Relaxed surfaces of CoNiSi (Pnma)

Miller indices refer to the conventional cell with roughly a = 4.9 Å, b = 3.7 Å, c = 7.0 Å. A slab's termination, or an adsorbate's site, needn't be the most stable one. Unless it was free, the lattice is the bulk crystal's, which may come from another functional.

A (013) slab (16 Co, 16 Ni and 16 Si atoms), relaxed in RPBE:
48
Lattice="5.0497 0 0 0 13.2071 0 0 0 20.5566" pbc="T T F"
Ni 3.399 3.688 7.129
Si 4.016 5.942 7.124
Ni 4.175 10.292 7.129
Si 3.559 12.545 7.124
Co 4.827 1.486 7.213
Co 2.748 8.09 7.213
Ni 1.63 5.702 7.343
Ni 0.895 12.305 7.343
Si 1.078 3.399 7.356
Si 1.447 10.003 7.356
Co 2.292 1.263 7.51
Co 0.233 7.867 7.51
Co 4.873 4.639 8.982
Co 2.701 11.243 8.982
Si 3.563 2.418 9.078
Si 4.011 9.022 9.078
Ni 4.192 0.17 9.234
Ni 3.382 6.774 9.234
Si 1.493 0.02 9.382
Si 1.032 6.623 9.382
Ni 0.879 2.249 9.452
Co 2.339 4.383 9.481
Ni 1.646 8.852 9.452
Co 0.186 10.987 9.481
Co 2.711 1.173 11.075
Ni 4.171 3.308 11.105
Co 4.863 7.777 11.075
Ni 3.403 9.911 11.105
Si 3.557 5.537 11.175
Si 4.018 12.14 11.175
Ni 0.857 5.386 11.322
Ni 1.668 11.99 11.322
Si 1.486 3.139 11.479
Si 1.038 9.742 11.479
Co 0.176 0.918 11.574
Co 2.349 7.521 11.574
Co 2.758 4.294 13.046
Co 4.816 10.897 13.046
Si 3.972 2.157 13.201
Ni 4.155 6.459 13.214
Si 3.603 8.761 13.201
Ni 3.419 13.062 13.214
Co 0.223 4.071 13.343
Co 2.302 10.674 13.343
Ni 1.651 1.869 13.428
Si 1.491 6.219 13.432
Ni 0.874 8.472 13.428
Si 1.034 12.822 13.432

A (013) slab with C added as an adsorbate (1 C, 16 Co, 16 Ni and 16 Si atoms, net moment 1.6 μB), relaxed in RPBE with the first 24 atoms held:
49
Lattice="5.0497 0 0 0 13.2071 0 0 0 20.5566" pbc="T T F"
Ni 3.399 3.688 5.879
Si 4.016 5.942 5.874
Ni 4.175 10.292 5.879
Si 3.559 12.545 5.874
Co 4.827 1.486 5.963
Co 2.748 8.09 5.963
Si 1.078 3.399 6.106
Ni 1.63 5.702 6.093
Si 1.447 10.003 6.106
Ni 0.895 12.305 6.093
Co 2.292 1.263 6.26
Co 0.233 7.867 6.26
Co 4.873 4.639 7.732
Co 2.701 11.243 7.732
Si 3.563 2.418 7.828
Si 4.011 9.022 7.828
Ni 4.192 0.17 7.984
Ni 3.382 6.774 7.984
Si 1.493 0.02 8.132
Si 1.032 6.623 8.132
Ni 0.879 2.249 8.202
Co 2.339 4.383 8.231
Ni 1.646 8.852 8.202
Co 0.186 10.987 8.231
Co 2.712 1.166 9.822
Co 4.862 7.793 9.821
Ni 4.174 3.301 9.855
Si 3.545 5.529 9.923
Ni 3.421 9.931 9.871
Si 4.04 12.144 9.908
Ni 0.842 5.384 10.074
Ni 1.695 11.965 10.077
Si 1.493 3.139 10.224
Si 1.007 9.758 10.209
Co 0.175 0.907 10.299
Co 2.316 7.504 10.323
Co 2.774 4.268 11.8
Si 3.977 2.122 11.944
Si 3.581 8.683 11.856
Ni 4.171 6.432 11.959
Co 4.833 10.79 12.016
Ni 3.442 12.995 11.954
Co 0.233 4.036 12.097
Si 0.993 12.853 12.112
Ni 1.665 1.858 12.168
Si 1.501 6.174 12.2
Co 2.298 10.607 12.166
Ni 0.849 8.454 12.271
C 0.958 10.102 13.152

A (013) slab with C added as an adsorbate (1 C, 16 Co, 16 Ni and 16 Si atoms, net moment 0.9 μB), relaxed in RPBE with the first 24 atoms held:
49
Lattice="5.0497 0 0 0 13.2071 0 0 0 20.5566" pbc="T T F"
Ni 3.399 3.688 5.879
Si 4.016 5.942 5.874
Ni 4.175 10.292 5.879
Si 3.559 12.545 5.874
Co 4.827 1.486 5.963
Co 2.748 8.09 5.963
Si 1.078 3.399 6.106
Ni 1.63 5.702 6.093
Si 1.447 10.003 6.106
Ni 0.895 12.305 6.093
Co 2.292 1.263 6.26
Co 0.233 7.867 6.26
Co 4.873 4.639 7.732
Co 2.701 11.243 7.732
Si 3.563 2.418 7.828
Si 4.011 9.022 7.828
Ni 4.192 0.17 7.984
Ni 3.382 6.774 7.984
Si 1.493 0.02 8.132
Si 1.032 6.623 8.132
Ni 0.879 2.249 8.202
Co 2.339 4.383 8.231
Ni 1.646 8.852 8.202
Co 0.186 10.987 8.231
Ni 4.203 3.302 9.845
Co 4.852 7.754 9.802
Si 3.566 5.534 9.907
Ni 3.414 9.928 9.855
Co 2.818 1.081 9.962
Ni 1.679 11.924 10.019
Si 4.059 12.153 9.986
Ni 0.872 5.377 10.059
Si 1.537 3.116 10.233
Si 0.922 9.753 10.209
Co 0.293 0.91 10.275
Co 2.331 7.522 10.299
Co 2.752 4.326 11.785
Si 3.598 8.712 11.902
Si 3.985 2.348 11.974
Ni 4.136 6.448 11.955
Co 4.73 10.979 11.971
Co 0.274 4.17 12.109
Ni 0.806 8.458 12.147
Co 2.208 10.499 12.112
Si 1.455 12.79 12.132
Ni 1.653 1.881 12.23
Si 1.5 6.264 12.164
Ni 4.177 0.167 12.405
C 3.218 11.836 12.653

A (013) slab with C added as an adsorbate (1 C, 16 Co, 16 Ni and 16 Si atoms, net moment 1.7 μB), relaxed in RPBE with the first 24 atoms held:
49
Lattice="5.0497 0 0 0 13.2071 0 0 0 20.5566" pbc="T T F"
Ni 3.399 3.688 5.879
Si 4.016 5.942 5.874
Ni 4.175 10.292 5.879
Si 3.559 12.545 5.874
Co 4.827 1.486 5.963
Co 2.748 8.09 5.963
Si 1.078 3.399 6.106
Ni 1.63 5.702 6.093
Si 1.447 10.003 6.106
Ni 0.895 12.305 6.093
Co 2.292 1.263 6.26
Co 0.233 7.867 6.26
Co 4.873 4.639 7.732
Co 2.701 11.243 7.732
Si 3.563 2.418 7.828
Si 4.011 9.022 7.828
Ni 4.192 0.17 7.984
Ni 3.382 6.774 7.984
Si 1.493 0.02 8.132
Si 1.032 6.623 8.132
Ni 0.879 2.249 8.202
Co 2.339 4.383 8.231
Ni 1.646 8.852 8.202
Co 0.186 10.987 8.231
Co 2.706 1.153 9.839
Co 4.858 7.773 9.81
Ni 4.166 3.305 9.857
Si 3.564 5.537 9.921
Ni 3.425 9.928 9.873
Si 4.012 12.159 9.929
Ni 0.857 5.391 10.071
Ni 1.673 11.946 10.056
Si 1.498 3.151 10.223
Si 1.009 9.735 10.205
Co 0.16 0.93 10.33
Co 2.338 7.513 10.3
Co 2.758 4.328 11.795
Si 3.565 8.728 11.906
Co 4.872 11.036 11.92
Si 3.99 2.215 11.977
Ni 4.156 6.471 11.966
Co 0.233 4.109 12.099
Si 1.13 12.926 12.066
Ni 3.467 13.096 12.1
Ni 1.676 1.928 12.192
Si 1.485 6.262 12.174
Ni 0.844 8.53 12.158
Co 2.352 10.687 12.179
C 3.596 11.477 13.08

A (013) slab with O added as an adsorbate (16 Co, 16 Ni, 1 O and 16 Si atoms, net moment 0.3 μB), relaxed in RPBE with the first 24 atoms held:
49
Lattice="5.0497 0 0 0 13.2071 0 0 0 20.5566" pbc="T T F"
Ni 3.399 3.688 5.879
Si 4.016 5.942 5.874
Ni 4.175 10.292 5.879
Si 3.559 12.545 5.874
Co 4.827 1.486 5.963
Co 2.748 8.09 5.963
Si 1.078 3.399 6.106
Ni 1.63 5.702 6.093
Si 1.447 10.003 6.106
Ni 0.895 12.305 6.093
Co 2.292 1.263 6.26
Co 0.233 7.867 6.26
Co 4.873 4.639 7.732
Co 2.701 11.243 7.732
Si 3.563 2.418 7.828
Si 4.011 9.022 7.828
Ni 4.192 0.17 7.984
Ni 3.382 6.774 7.984
Si 1.493 0.02 8.132
Si 1.032 6.623 8.132
Ni 0.879 2.249 8.202
Co 2.339 4.383 8.231
Ni 1.646 8.852 8.202
Co 0.186 10.987 8.231
Co 2.713 1.189 9.803
Co 4.856 7.776 9.814
Ni 4.183 3.3 9.859
Si 3.554 5.527 9.919
Ni 3.387 9.914 9.871
Si 4.063 12.12 9.928
Ni 0.848 5.384 10.066
Ni 1.693 12.001 10.09
Si 1.5 3.153 10.213
Si 1.008 9.752 10.226
Co 0.186 0.913 10.342
Co 2.333 7.499 10.304
Co 2.771 4.288 11.799
Co 4.721 10.813 11.844
Si 3.558 8.717 11.923
Ni 3.416 13.106 11.891
Si 4.001 2.172 11.971
Ni 4.149 6.438 11.957
Co 0.236 4.081 12.093
Ni 0.85 8.41 12.15
Co 2.245 10.643 12.116
Ni 1.679 1.949 12.196
Si 1.501 6.195 12.183
Si 1.124 12.959 12.161
O 0.845 11.612 13.171

A (013) slab with O added as an adsorbate (16 Co, 16 Ni, 1 O and 16 Si atoms, net moment 0.6 μB), relaxed in RPBE with the first 24 atoms held:
49
Lattice="5.0497 0 0 0 13.2071 0 0 0 20.5566" pbc="T T F"
Ni 3.399 3.688 5.879
Si 4.016 5.942 5.874
Ni 4.175 10.292 5.879
Si 3.559 12.545 5.874
Co 4.827 1.486 5.963
Co 2.748 8.09 5.963
Si 1.078 3.399 6.106
Ni 1.63 5.702 6.093
Si 1.447 10.003 6.106
Ni 0.895 12.305 6.093
Co 2.292 1.263 6.26
Co 0.233 7.867 6.26
Co 4.873 4.639 7.732
Co 2.701 11.243 7.732
Si 3.563 2.418 7.828
Si 4.011 9.022 7.828
Ni 4.192 0.17 7.984
Ni 3.382 6.774 7.984
Si 1.493 0.02 8.132
Si 1.032 6.623 8.132
Ni 0.879 2.249 8.202
Co 2.339 4.383 8.231
Ni 1.646 8.852 8.202
Co 0.186 10.987 8.231
Co 2.706 1.17 9.816
Co 4.882 7.777 9.83
Ni 4.178 3.297 9.854
Si 3.568 5.522 9.903
Ni 3.364 9.879 9.907
Si 3.984 12.14 9.896
Ni 0.867 5.377 10.064
Ni 1.656 11.982 10.084
Si 1.498 3.14 10.223
Si 1.024 9.739 10.229
Co 0.168 0.922 10.315
Co 2.37 7.502 10.326
Co 4.793 10.943 11.735
Co 2.786 4.284 11.791
Ni 4.198 6.417 11.925
Ni 3.403 13.08 11.944
Si 3.985 2.162 11.961
Si 3.651 8.715 12.002
Co 0.253 4.063 12.095
Ni 1.66 1.89 12.173
Si 1.526 6.199 12.162
Ni 0.868 8.458 12.22
Co 2.23 10.772 12.203
Si 1.001 12.877 12.175
O 2.506 9.139 13.197
